Relaxed structures from a DFT study of interstitial O at the (101) twin boundary in C54 TiSi2

They can include metastable forms and reference structures, such as a clean host or a free molecule. Learned potentials proposed many of the starting structures, and made any amorphous part.

A periodic cell (OSi112Ti56), relaxed in r2SCAN with the first 20 atoms held:
169
Lattice="8.228 4.885 0 -8.228 4.885 0 0 0 28.9399" pbc="T T T"
Si 2.457 2.661 0
Ti -3.067 2.868 0
Si -0.41 2.869 0
Si -6.571 5.103 0
Si 1.657 5.103 0
Si -3.704 5.312 0
Ti -1.047 5.31 0
Si 4.524 5.312 0
Ti 7.181 5.31 0
Si 2.457 7.546 0
Ti -3.067 7.753 0
Si -0.41 7.754 0
Ti 1.037 1.695 1.979
Ti -5.151 4.137 1.979
Ti 3.077 4.137 1.979
Ti 1.037 6.58 1.979
Ti 1.037 1.695 26.961
Ti -5.151 4.137 26.961
Ti 3.077 4.137 26.961
Ti 1.037 6.58 26.961
Si 0.291 4.135 2.034
Si -4.405 6.577 2.034
Si 3.823 6.577 2.034
Si 0.291 9.02 2.034
Si -1.76 1.705 2.062
Si -2.353 4.147 2.063
Si 5.875 4.147 2.063
Si -1.761 6.59 2.063
Si -0.307 0.541 4.12
Si -3.806 2.983 4.12
Ti -1.028 2.98 4.118
Si 1.762 2.955 4.088
Si 4.421 2.983 4.119
Si -5.877 5.397 4.087
Ti -3.087 5.423 4.119
Si -0.307 5.425 4.119
Si 2.352 5.397 4.087
Ti 5.142 5.423 4.119
Si 1.763 7.84 4.088
Ti -1.027 7.866 4.119
Si -2.36 1.817 6.186
Si 0.312 1.805 6.184
Si -4.429 4.247 6.181
Ti 1.025 4.246 6.162
Si 3.802 4.247 6.182
Si -1.754 4.259 6.185
Si 6.474 4.262 6.188
Ti -5.14 6.688 6.16
Si -2.36 6.703 6.186
Si 0.313 6.69 6.181
Ti 3.088 6.687 6.162
Ti 1.025 9.13 6.16
Si 2.36 3.079 8.241
Si -6.474 5.519 8.243
Si -3.798 5.527 8.241
Si 1.75 5.516 8.247
Si -0.309 7.973 8.249
Si 2.359 7.958 8.243
Ti -1.027 0.644 8.271
Ti -3.089 3.081 8.26
Si -0.312 3.085 8.255
Ti 5.14 3.09 8.26
Ti -1.02 5.529 8.256
Si 4.425 5.527 8.253
Si -1.76 1.927 10.347
Ti 1.024 1.918 10.315
Ti -5.141 4.352 10.31
Si -2.343 4.362 10.305
Si 0.307 4.363 10.33
Ti 3.078 4.356 10.323
Si 5.863 4.376 10.345
Si -4.432 6.799 10.299
Si -1.745 6.82 10.321
Ti 1.033 6.8 10.325
Si 3.809 6.789 10.318
Si 0.309 9.236 10.319
Ti -3.078 5.601 12.344
Si -0.285 0.748 12.402
Si -3.829 3.193 12.386
Si 1.752 3.2 12.38
Si 4.383 3.184 12.378
Si -5.875 5.646 12.357
Si -0.308 5.65 12.428
Si 2.352 5.634 12.404
Ti -1.041 8.072 12.426
Si 1.774 8.08 12.394
Ti -1.055 3.197 12.464
Ti 5.151 5.643 12.478
Ti 2.978 2.013 14.47
Si 0.371 2.05 14.47
Si -2.519 2.312 14.47
Si 3.716 4.444 14.47
Ti -7.11 4.509 14.47
Si -4.442 4.502 14.47
Ti 1.042 4.47 14.47
Si -1.683 4.682 14.47
Si 6.722 4.872 14.47
Si -2.809 6.778 14.47
Si 0.552 6.935 14.47
Ti 3.119 6.918 14.47
O -1.724 8.038 14.47
Si -0.285 0.748 16.537
Ti -1.055 3.197 16.476
Si -0.309 5.649 16.511
Si 2.353 5.634 16.536
Ti 5.151 5.643 16.462
Ti -1.041 8.072 16.514
Si 1.773 8.081 16.546
Si -3.828 3.193 16.554
Si 1.751 3.201 16.559
Si 4.384 3.184 16.562
Si -5.875 5.646 16.583
Ti -3.079 5.601 16.596
Si -1.76 1.926 18.592
Ti 1.024 1.918 18.625
Ti -5.141 4.352 18.629
Si -2.344 4.361 18.634
Si 0.307 4.363 18.609
Ti 3.077 4.356 18.616
Si 5.863 4.375 18.594
Si -4.433 6.8 18.641
Si -1.745 6.819 18.618
Ti 1.033 6.8 18.615
Si 3.808 6.789 18.622
Si 0.309 9.236 18.62
Ti -1.028 0.644 20.669
Ti -3.089 3.08 20.68
Si -0.312 3.085 20.685
Si 2.36 3.079 20.699
Ti 5.14 3.089 20.68
Si -6.474 5.52 20.697
Si -3.797 5.527 20.699
Ti -1.02 5.529 20.683
Si 1.75 5.517 20.693
Si 4.425 5.527 20.687
Si -0.309 7.973 20.69
Si 2.359 7.958 20.697
Si -2.36 1.817 22.753
Si 0.312 1.806 22.756
Si -4.429 4.247 22.759
Ti 1.025 4.247 22.778
Si 3.802 4.247 22.758
Si -1.753 4.258 22.755
Si 6.474 4.261 22.752
Ti -5.14 6.688 22.78
Si -2.36 6.703 22.754
Si 0.313 6.69 22.758
Ti 3.087 6.688 22.777
Ti 1.025 9.131 22.779
Si -0.308 0.541 24.82
Si -3.806 2.982 24.82
Ti -1.028 2.98 24.821
Si 4.421 2.983 24.821
Ti -3.086 5.423 24.821
Si -0.308 5.425 24.821
Ti 5.142 5.423 24.821
Ti -1.027 7.866 24.821
Si 1.762 2.956 24.853
Si -5.877 5.398 24.853
Si 2.352 5.398 24.853
Si 1.762 7.84 24.853
Si -1.759 1.705 26.877
Si -2.354 4.147 26.877
Si 0.291 4.135 26.906
Si 5.873 4.147 26.877
Si -4.405 6.578 26.907
Si -1.76 6.59 26.877
Si 3.823 6.577 26.906
Si 0.292 9.02 26.906

A periodic cell (OSi112Ti56), relaxed in r2SCAN with the first 20 atoms held:
169
Lattice="8.228 4.885 0 -8.228 4.885 0 0 0 28.9399" pbc="T T T"
Si 2.457 2.661 0
Ti -3.067 2.868 0
Si -0.41 2.869 0
Si -6.571 5.103 0
Si 1.657 5.103 0
Si -3.704 5.312 0
Ti -1.047 5.31 0
Si 4.524 5.312 0
Ti 7.181 5.31 0
Si 2.457 7.546 0
Ti -3.067 7.753 0
Si -0.41 7.754 0
Ti 1.037 1.695 1.979
Ti -5.151 4.137 1.979
Ti 3.077 4.137 1.979
Ti 1.037 6.58 1.979
Ti 1.037 1.695 26.961
Ti -5.151 4.137 26.961
Ti 3.077 4.137 26.961
Ti 1.037 6.58 26.961
Si 0.292 4.133 2.034
Si -4.406 6.575 2.034
Si 3.823 6.576 2.035
Si 0.292 9.019 2.034
Si -1.76 1.702 2.064
Si -2.353 4.144 2.063
Si 5.875 4.144 2.063
Si -1.76 6.586 2.063
Si -0.306 0.533 4.121
Si 1.764 2.948 4.089
Si -3.805 2.975 4.12
Ti -1.025 2.974 4.121
Si 4.425 2.973 4.119
Si -5.875 5.391 4.089
Ti -3.085 5.414 4.122
Si -0.307 5.418 4.121
Si 2.351 5.391 4.087
Ti 5.142 5.414 4.122
Si 1.764 7.834 4.089
Ti -1.026 7.858 4.122
Si -2.354 1.808 6.187
Si 0.316 1.792 6.185
Si -4.423 4.232 6.185
Si -1.752 4.249 6.192
Ti 1.027 4.232 6.165
Si 3.796 4.228 6.176
Si 6.474 4.248 6.191
Ti -5.138 6.672 6.166
Si -2.356 6.69 6.191
Si 0.314 6.678 6.181
Ti 3.091 6.672 6.159
Ti 1.027 9.12 6.166
Si 2.368 3.055 8.249
Si 1.757 5.499 8.242
Si 4.455 5.496 8.222
Si 2.349 7.951 8.229
Ti -1.023 0.63 8.267
Ti -3.081 3.068 8.27
Si -0.3 3.071 8.251
Ti 5.144 3.061 8.276
Si -6.477 5.504 8.251
Si -3.8 5.507 8.256
Ti -1.016 5.519 8.271
Si -0.311 7.959 8.252
Si 3.729 6.73 10.197
Si -1.741 1.905 10.339
Ti 1.036 1.896 10.337
Ti -5.143 4.324 10.324
Si 0.316 4.337 10.32
Ti 3.092 4.322 10.322
Si -2.325 4.37 10.335
Si 5.874 4.353 10.344
Si -4.404 6.764 10.326
Ti 1.02 6.782 10.309
Si 0.302 9.224 10.32
Si -1.761 6.797 10.354
Si -3.692 3.066 12.09
Si -0.267 0.726 12.423
Ti -0.984 3.176 12.429
Si 1.775 3.2 12.387
Si 4.409 3.153 12.436
Si -5.863 5.638 12.418
Si -0.26 5.622 12.409
Si 2.407 5.658 12.379
Si 1.692 8.079 12.375
Ti -3.086 5.579 12.471
Ti 5.187 5.582 12.457
Ti -1.045 8.049 12.465
O -3.926 3.797 13.631
Si -2.262 2.146 14.445
Ti 3.12 6.963 14.446
Si 0.391 2.044 14.475
Ti 3.04 2.082 14.508
Ti -7.22 4.475 14.479
Ti 1.094 4.484 14.465
Si 3.739 4.494 14.456
Si 6.567 4.601 14.476
Si -1.527 4.676 14.481
Si 0.411 6.905 14.467
Si -2.478 7.045 14.477
Si -4.727 4.581 14.884
Ti 5.163 5.671 16.444
Si -0.315 0.768 16.526
Ti -1.037 3.22 16.494
Si 4.407 3.229 16.521
Ti -3.066 5.663 16.523
Si -0.259 5.654 16.535
Si 2.388 5.691 16.538
Ti -1.033 8.083 16.48
Si -3.766 3.213 16.628
Si 1.749 3.261 16.573
Si -5.97 5.747 16.648
Si 1.757 8.119 16.556
Ti 1.012 1.946 18.632
Si -1.759 1.959 18.598
Ti -5.148 4.379 18.628
Si -2.351 4.398 18.615
Si 0.302 4.384 18.63
Ti 3.082 4.391 18.614
Si 5.866 4.408 18.582
Si -4.413 6.827 18.629
Si -1.761 6.846 18.596
Ti 1.033 6.824 18.617
Si 3.792 6.822 18.639
Si 0.294 9.259 18.628
Ti -1.03 0.665 20.669
Ti -3.089 3.105 20.674
Si -0.314 3.107 20.695
Si 2.362 3.097 20.693
Ti 5.143 3.11 20.666
Si -6.477 5.538 20.697
Si 1.749 5.538 20.694
Si 4.429 5.545 20.692
Si -3.808 5.55 20.691
Ti -1.028 5.553 20.674
Si -0.311 7.993 20.689
Si 2.357 7.982 20.699
Si 6.473 4.276 22.749
Si -2.363 6.72 22.748
Si -2.36 1.833 22.751
Si 0.31 1.819 22.758
Si -4.427 4.261 22.757
Si -1.755 4.276 22.751
Ti 1.027 4.261 22.776
Si 3.802 4.261 22.756
Ti -5.143 6.703 22.777
Si 0.309 6.704 22.757
Ti 3.085 6.702 22.777
Ti 1.025 9.145 22.778
Si -0.306 0.549 24.82
Si -3.809 2.992 24.82
Ti -1.03 2.989 24.819
Si 4.419 2.991 24.82
Ti -3.085 5.432 24.819
Si -0.306 5.434 24.82
Ti 5.142 5.431 24.818
Ti -1.03 7.874 24.818
Si 1.761 2.963 24.852
Si -5.876 5.406 24.853
Si 2.352 5.406 24.853
Si 1.76 7.848 24.852
Si -1.76 1.708 26.876
Si 0.29 4.137 26.906
Si -2.355 4.151 26.876
Si 5.873 4.151 26.876
Si -4.404 6.579 26.905
Si -1.759 6.594 26.876
Si 3.824 6.579 26.905
Si 0.289 9.021 26.906

A periodic cell (OSi112Ti56), relaxed in r2SCAN with the first 20 atoms held:
169
Lattice="8.228 4.885 0 -8.228 4.885 0 0 0 28.9399" pbc="T T T"
Si 2.457 2.661 0
Ti -3.067 2.868 0
Si -0.41 2.869 0
Si -6.571 5.103 0
Si 1.657 5.103 0
Si -3.704 5.312 0
Ti -1.047 5.31 0
Si 4.524 5.312 0
Ti 7.181 5.31 0
Si 2.457 7.546 0
Ti -3.067 7.753 0
Si -0.41 7.754 0
Ti 1.037 1.695 1.979
Ti -5.151 4.137 1.979
Ti 3.077 4.137 1.979
Ti 1.037 6.58 1.979
Ti 1.037 1.695 26.961
Ti -5.151 4.137 26.961
Ti 3.077 4.137 26.961
Ti 1.037 6.58 26.961
Si 0.29 4.134 2.035
Si -4.407 6.577 2.034
Si 3.821 6.577 2.034
Si 0.29 9.019 2.035
Si -1.762 1.704 2.063
Si -2.355 4.146 2.064
Si 5.873 4.146 2.064
Si -1.762 6.589 2.063
Si -0.313 0.537 4.12
Si -3.812 2.979 4.121
Ti -1.034 2.977 4.124
Si 1.756 2.95 4.088
Si 4.415 2.979 4.12
Si -5.883 5.394 4.088
Ti -3.093 5.419 4.12
Si -0.314 5.423 4.12
Si 2.345 5.394 4.087
Ti 5.135 5.42 4.12
Si 1.756 7.836 4.088
Ti -1.034 7.863 4.123
Si -2.373 1.815 6.194
Si 0.302 1.795 6.185
Si -4.439 4.241 6.185
Ti 1.013 4.237 6.16
Si 3.788 4.242 6.178
Si -1.767 4.256 6.19
Si 6.465 4.257 6.192
Ti -5.15 6.682 6.164
Si -2.37 6.698 6.187
Si 0.301 6.683 6.185
Ti 3.078 6.684 6.161
Ti 1.016 9.123 6.162
Si -0.329 3.076 8.248
Si 2.342 3.063 8.243
Si -6.492 5.508 8.244
Si 1.739 5.505 8.237
Si 4.402 5.524 8.242
Si 2.342 7.952 8.246
Ti -1.04 0.639 8.275
Ti -3.107 3.081 8.278
Ti 5.113 3.079 8.256
Si -3.818 5.52 8.252
Ti -1.041 5.521 8.267
Si -0.325 7.965 8.253
Si -1.773 1.938 10.343
Ti 1.01 1.897 10.315
Ti -5.176 4.343 10.338
Si 0.301 4.323 10.307
Ti 3.056 4.343 10.323
Si -2.375 4.381 10.349
Si 5.828 4.392 10.311
Si -4.454 6.79 10.313
Si -1.794 6.815 10.305
Ti 1.034 6.765 10.301
Si 3.805 6.775 10.32
Si 0.278 9.213 10.341
Si -0.31 0.799 12.435
Si -3.709 3.197 12.445
Si 1.716 3.179 12.399
Si 4.332 3.191 12.42
Si -5.915 5.637 12.398
Si -0.32 5.559 12.353
Si 2.315 5.597 12.427
Si 2.046 7.989 12.369
Ti -1.192 8.107 12.361
Ti -1.049 3.177 12.458
Ti 5.15 5.613 12.455
Ti -3.071 5.661 12.477
O 0.555 7.949 13.299
Ti 3.071 2.023 14.475
Si 0.385 2.067 14.492
Si -2.41 2.195 14.475
Si -4.495 4.462 14.465
Ti 1.046 4.502 14.48
Si 3.723 4.451 14.475
Ti -7.152 4.568 14.519
Si -1.614 4.695 14.454
Si 6.563 4.65 14.491
Ti 3.16 6.884 14.508
Si -2.371 7.107 14.485
Si 0.461 6.885 14.706
Si -3.793 3.215 16.524
Ti -1.027 3.212 16.472
Si 4.427 3.2 16.52
Ti 5.17 5.648 16.474
Ti -3.039 5.652 16.474
Ti -1.003 8.091 16.511
Si -0.266 0.779 16.559
Si 1.767 3.206 16.552
Si 2.376 5.631 16.57
Si -5.82 5.654 16.578
Si 1.824 8.097 16.557
Si -0.308 5.616 16.651
Ti 1.057 1.921 18.624
Si -1.732 1.953 18.592
Ti -5.112 4.365 18.629
Si -2.337 4.392 18.597
Si 0.353 4.358 18.65
Ti 3.11 4.362 18.625
Si 5.897 4.395 18.592
Si -4.392 6.806 18.619
Si -1.744 6.836 18.611
Ti 1.056 6.813 18.625
Si 3.834 6.803 18.621
Si 0.336 9.253 18.628
Ti -1.011 0.656 20.67
Ti -3.072 3.098 20.668
Si -0.301 3.091 20.697
Si 2.381 3.078 20.694
Ti 5.159 3.1 20.666
Si -6.458 5.521 20.698
Si -3.786 5.54 20.692
Ti -1.009 5.537 20.675
Si 1.775 5.524 20.697
Si 4.441 5.54 20.688
Si -0.293 7.981 20.688
Si 2.378 7.963 20.697
Si -2.349 1.826 22.75
Si 6.487 4.27 22.748
Si -2.347 6.711 22.749
Si 0.325 1.81 22.758
Si -4.414 4.252 22.756
Si -1.743 4.269 22.752
Ti 1.039 4.251 22.777
Si 3.815 4.252 22.755
Ti -5.129 6.693 22.779
Si 0.324 6.695 22.758
Ti 3.1 6.692 22.78
Ti 1.038 9.135 22.777
Si -0.3 0.543 24.819
Si -3.801 2.987 24.821
Ti -1.021 2.983 24.82
Si 4.427 2.988 24.821
Ti -3.079 5.428 24.817
Si -0.3 5.429 24.818
Ti 5.149 5.427 24.818
Ti -1.022 7.869 24.819
Si 1.768 2.958 24.853
Si -5.87 5.401 24.852
Si 2.359 5.401 24.852
Si 1.768 7.843 24.853
Si -1.758 1.706 26.876
Si -2.352 4.149 26.876
Si 0.291 4.136 26.907
Si 5.875 4.149 26.876
Si -4.403 6.578 26.905
Si -1.757 6.592 26.876
Si 3.825 6.578 26.905
Si 0.292 9.021 26.907

A periodic cell (OSi112Ti56), relaxed in r2SCAN with the first 20 atoms held:
169
Lattice="8.228 4.885 0 -8.228 4.885 0 0 0 28.9399" pbc="T T T"
Si 2.457 2.661 0
Ti -3.067 2.868 0
Si -0.41 2.869 0
Si -6.571 5.103 0
Si 1.657 5.103 0
Si -3.704 5.312 0
Ti -1.047 5.31 0
Si 4.524 5.312 0
Ti 7.181 5.31 0
Si 2.457 7.546 0
Ti -3.067 7.753 0
Si -0.41 7.754 0
Ti 1.037 1.695 1.979
Ti -5.151 4.137 1.979
Ti 3.077 4.137 1.979
Ti 1.037 6.58 1.979
Ti 1.037 1.695 26.961
Ti -5.151 4.137 26.961
Ti 3.077 4.137 26.961
Ti 1.037 6.58 26.961
Si 0.291 4.133 2.034
Si -4.407 6.576 2.034
Si 3.822 6.575 2.035
Si 0.29 9.019 2.035
Si -1.761 1.701 2.064
Si -2.354 4.143 2.063
Si 5.874 4.143 2.063
Si -1.763 6.586 2.063
Si -0.312 0.532 4.121
Si -3.81 2.975 4.122
Ti -1.031 2.972 4.121
Si 1.758 2.95 4.09
Si 4.418 2.973 4.12
Si -5.881 5.392 4.09
Ti -3.091 5.412 4.12
Si -0.313 5.415 4.12
Si 2.351 5.39 4.092
Ti 5.137 5.414 4.12
Si 1.759 7.835 4.09
Ti -1.029 7.856 4.119
Si -2.364 1.805 6.19
Si 0.307 1.792 6.188
Si -4.433 4.238 6.183
Ti 1.021 4.23 6.169
Si 3.796 4.233 6.18
Si 6.459 4.245 6.179
Si -1.76 4.25 6.187
Ti -5.147 6.677 6.17
Si -2.365 6.688 6.186
Si 0.313 6.671 6.175
Ti 3.085 6.676 6.175
Ti 1.017 9.116 6.168
Si -6.473 5.506 8.249
Ti 7.202 5.486 8.249
Si -0.331 7.927 8.229
Ti -3.11 3.092 8.265
Si -0.329 3.061 8.27
Si 2.357 3.06 8.253
Ti 5.128 3.064 8.261
Si -3.818 5.52 8.264
Ti -1.033 5.5 8.268
Si 1.741 5.497 8.254
Si 4.408 5.513 8.254
Si 2.35 7.949 8.255
Si -1.943 1.836 10.178
Si 0.282 4.342 10.331
Ti 3.071 4.337 10.329
Si 5.839 4.293 10.326
Ti -5.148 4.35 10.33
Si -4.412 6.784 10.343
Si -1.738 6.788 10.345
Ti 1.029 6.764 10.332
Si 3.803 6.797 10.349
Si 0.306 9.17 10.265
Ti 1.022 1.878 10.351
Si -2.338 4.347 10.37
O -1.079 1.63 11.705
Si 0.024 0.507 12.416
Si -3.844 3.231 12.438
Si 1.789 3.194 12.424
Si 4.407 3.212 12.432
Si 2.379 5.628 12.4
Si -5.796 5.669 12.417
Si -0.247 5.69 12.45
Ti 5.182 5.661 12.414
Si 1.778 8.061 12.404
Ti -3.012 5.66 12.486
Ti -1.052 8.049 12.465
Ti -1.058 3.354 12.653
Si 6.556 4.707 14.447
Si 0.414 2.052 14.518
Ti 3.089 2.057 14.492
Si -2.454 2.218 14.517
Ti -7.16 4.493 14.493
Si -4.49 4.497 14.502
Ti 1.056 4.501 14.486
Si 3.752 4.502 14.482
Si 0.408 6.944 14.49
Ti 3.078 6.935 14.473
Si -2.473 7.153 14.497
Si -1.678 4.772 14.572
Si -0.288 0.787 16.54
Si -3.802 3.223 16.539
Ti -1.024 3.23 16.489
Si 4.412 3.231 16.537
Ti -3.077 5.678 16.507
Si -0.273 5.679 16.549
Ti 5.162 5.662 16.507
Ti -1.033 8.126 16.465
Si 1.765 3.215 16.556
Si -5.857 5.664 16.565
Si 2.368 5.661 16.552
Si 1.776 8.103 16.56
Ti 1.039 1.936 18.621
Si -1.75 1.959 18.595
Ti -5.133 4.377 18.622
Si -2.341 4.402 18.597
Si 0.313 4.375 18.621
Ti 3.092 4.381 18.622
Si 5.883 4.402 18.599
Si -4.409 6.821 18.623
Si -1.751 6.85 18.589
Ti 1.042 6.822 18.619
Si 3.815 6.818 18.625
Si 0.32 9.26 18.622
Ti -1.018 0.665 20.668
Ti -3.08 3.109 20.669
Si -0.302 3.107 20.688
Si 2.37 3.092 20.693
Ti 5.149 3.109 20.669
Si -6.467 5.535 20.694
Si -3.796 5.55 20.688
Si 1.76 5.535 20.694
Si 4.432 5.549 20.687
Ti -1.019 5.552 20.666
Si -0.302 7.991 20.686
Si 2.37 7.978 20.695
Si -2.356 1.834 22.747
Si -1.747 4.277 22.747
Si 6.48 4.276 22.747
Si -2.356 6.718 22.748
Si 0.317 1.818 22.755
Si -4.42 4.261 22.755
Ti 1.032 4.259 22.776
Si 3.809 4.26 22.754
Ti -5.136 6.701 22.776
Si 0.317 6.704 22.754
Ti 3.092 6.701 22.776
Ti 1.032 9.144 22.776
Si -0.302 0.549 24.819
Si -3.806 2.992 24.819
Ti -1.026 2.989 24.817
Si 4.422 2.992 24.819
Ti -3.081 5.431 24.817
Si -0.302 5.434 24.818
Ti 5.146 5.432 24.817
Ti -1.026 7.874 24.817
Si 1.764 2.963 24.852
Si -5.872 5.405 24.852
Si 2.356 5.405 24.852
Si 1.764 7.848 24.852
Si -1.758 1.709 26.875
Si 0.29 4.137 26.905
Si -2.354 4.151 26.875
Si 5.873 4.151 26.875
Si -4.403 6.579 26.905
Si -1.757 6.594 26.875
Si 3.825 6.579 26.905
Si 0.291 9.022 26.905

A periodic cell (OSi112Ti56), relaxed in r2SCAN with the first 20 atoms held:
169
Lattice="8.228 4.885 0 -8.228 4.885 0 0 0 28.9399" pbc="T T T"
Si 2.457 2.661 0
Ti -3.067 2.868 0
Si -0.41 2.869 0
Si -6.571 5.103 0
Si 1.657 5.103 0
Si -3.704 5.312 0
Ti -1.047 5.31 0
Si 4.524 5.312 0
Ti 7.181 5.31 0
Si 2.457 7.546 0
Ti -3.067 7.753 0
Si -0.41 7.754 0
Ti 1.037 1.695 1.979
Ti -5.151 4.137 1.979
Ti 3.077 4.137 1.979
Ti 1.037 6.58 1.979
Ti 1.037 1.695 26.961
Ti -5.151 4.137 26.961
Ti 3.077 4.137 26.961
Ti 1.037 6.58 26.961
Si 0.294 4.135 2.033
Si -4.403 6.576 2.034
Si 3.824 6.576 2.034
Si 0.295 9.019 2.033
Si -1.759 1.702 2.062
Si -2.349 4.145 2.062
Si 5.878 4.145 2.062
Si -1.758 6.588 2.062
Si -0.298 0.535 4.119
Si -3.796 2.978 4.117
Ti -1.017 2.974 4.116
Si 1.772 2.952 4.088
Si 4.432 2.98 4.117
Si -5.867 5.395 4.088
Ti -3.078 5.419 4.117
Si -0.299 5.42 4.12
Si 2.361 5.394 4.089
Ti 5.151 5.419 4.117
Si 1.772 7.836 4.088
Ti -1.016 7.861 4.116
Si -2.343 1.807 6.184
Si 0.332 1.799 6.177
Si -4.412 4.239 6.177
Ti 1.041 4.241 6.165
Si 3.819 4.24 6.18
Si -1.742 4.251 6.181
Si 6.493 4.254 6.185
Ti -5.12 6.682 6.159
Si -2.342 6.695 6.181
Si 0.335 6.686 6.178
Ti 3.106 6.679 6.163
Ti 1.044 9.126 6.164
Si -0.293 3.071 8.244
Si 2.386 3.075 8.243
Si -6.442 5.516 8.239
Si -3.775 5.517 8.236
Ti -0.999 5.514 8.25
Si 1.773 5.514 8.245
Si -0.282 7.964 8.242
Si 2.384 7.954 8.249
Ti -1.005 0.633 8.269
Ti -3.071 3.068 8.257
Ti 5.167 3.082 8.254
Si 4.441 5.515 8.252
Si -1.738 1.913 10.346
Ti 1.062 1.914 10.308
Ti -5.103 4.344 10.324
Si -2.328 4.338 10.309
Ti 3.111 4.336 10.341
Si 0.324 4.351 10.305
Si -4.349 6.785 10.314
Si -1.714 6.794 10.285
Ti 1.062 6.795 10.33
Si 3.845 6.776 10.326
Si 0.361 9.246 10.295
Si 5.895 4.35 10.361
Si -0.27 0.777 12.394
Si -3.816 3.165 12.439
Si 1.631 3.181 12.402
Si 4.1 3.241 12.441
Si -5.828 5.649 12.382
Ti -3.07 5.554 12.364
Si -0.23 5.609 12.411
Si 2.372 5.632 12.412
Ti -0.868 8.099 12.374
Si 1.83 8.076 12.399
Ti -1.071 3.193 12.467
Ti 5.169 5.648 12.486
O -2.622 7.378 13.006
Si 0.338 2.03 14.484
Ti 2.962 2.037 14.52
Si -2.481 2.239 14.498
Ti -7.19 4.472 14.453
Si -4.51 4.489 14.473
Ti 1.048 4.466 14.489
Si 3.733 4.469 14.53
Si -1.693 4.693 14.479
Si 6.626 4.732 14.489
Si 0.378 6.913 14.469
Ti 3.059 6.914 14.488
Si -2.666 7.348 14.729
Si -0.326 0.775 16.534
Si -3.851 3.217 16.535
Ti -1.075 3.221 16.478
Ti -3.114 5.664 16.473
Si -0.308 5.662 16.524
Ti 5.122 5.664 16.509
Ti -1.068 8.107 16.498
Si 1.732 8.084 16.549
Si 1.712 3.208 16.58
Si -5.918 5.636 16.573
Si 2.325 5.649 16.571
Si 4.31 3.233 16.68
Ti 0.995 1.923 18.633
Si -1.789 1.952 18.595
Ti -5.181 4.361 18.628
Si -2.388 4.396 18.592
Si 0.268 4.368 18.622
Ti 3.046 4.37 18.644
Si 5.845 4.395 18.611
Si -1.783 6.833 18.601
Ti 1.004 6.81 18.623
Si 3.787 6.809 18.624
Si 0.276 9.247 18.624
Si -4.472 6.794 18.67
Ti -1.048 0.658 20.671
Ti -3.11 3.099 20.672
Si -0.335 3.1 20.693
Si 2.33 3.082 20.71
Ti 5.118 3.096 20.683
Si -6.5 5.523 20.701
Si -3.817 5.534 20.704
Ti -1.051 5.543 20.671
Si 1.727 5.529 20.702
Si 4.4 5.54 20.697
Si -0.333 7.983 20.692
Si 2.339 7.967 20.701
Si -2.378 1.828 22.752
Si 0.295 1.811 22.759
Si -4.445 4.252 22.763
Si -1.771 4.269 22.752
Ti 1.008 4.252 22.783
Si 3.785 4.255 22.761
Si 6.459 4.27 22.753
Ti -5.156 6.694 22.782
Si -2.376 6.713 22.755
Si 0.296 6.696 22.757
Ti 3.07 6.695 22.78
Ti 1.01 9.137 22.783
Si -0.316 0.546 24.823
Si -3.816 2.986 24.821
Ti -1.038 2.986 24.819
Si 4.412 2.987 24.821
Ti -3.095 5.426 24.822
Si -0.316 5.431 24.823
Ti 5.133 5.427 24.822
Ti -1.037 7.871 24.82
Si 1.754 2.96 24.854
Si -5.885 5.401 24.856
Si 2.343 5.401 24.855
Si 1.753 7.845 24.854
Si -1.762 1.707 26.877
Si -2.357 4.149 26.877
Si 0.289 4.136 26.906
Si 5.871 4.15 26.877
Si -4.407 6.578 26.907
Si -1.762 6.592 26.878
Si 3.821 6.578 26.908
Si 0.289 9.021 26.906
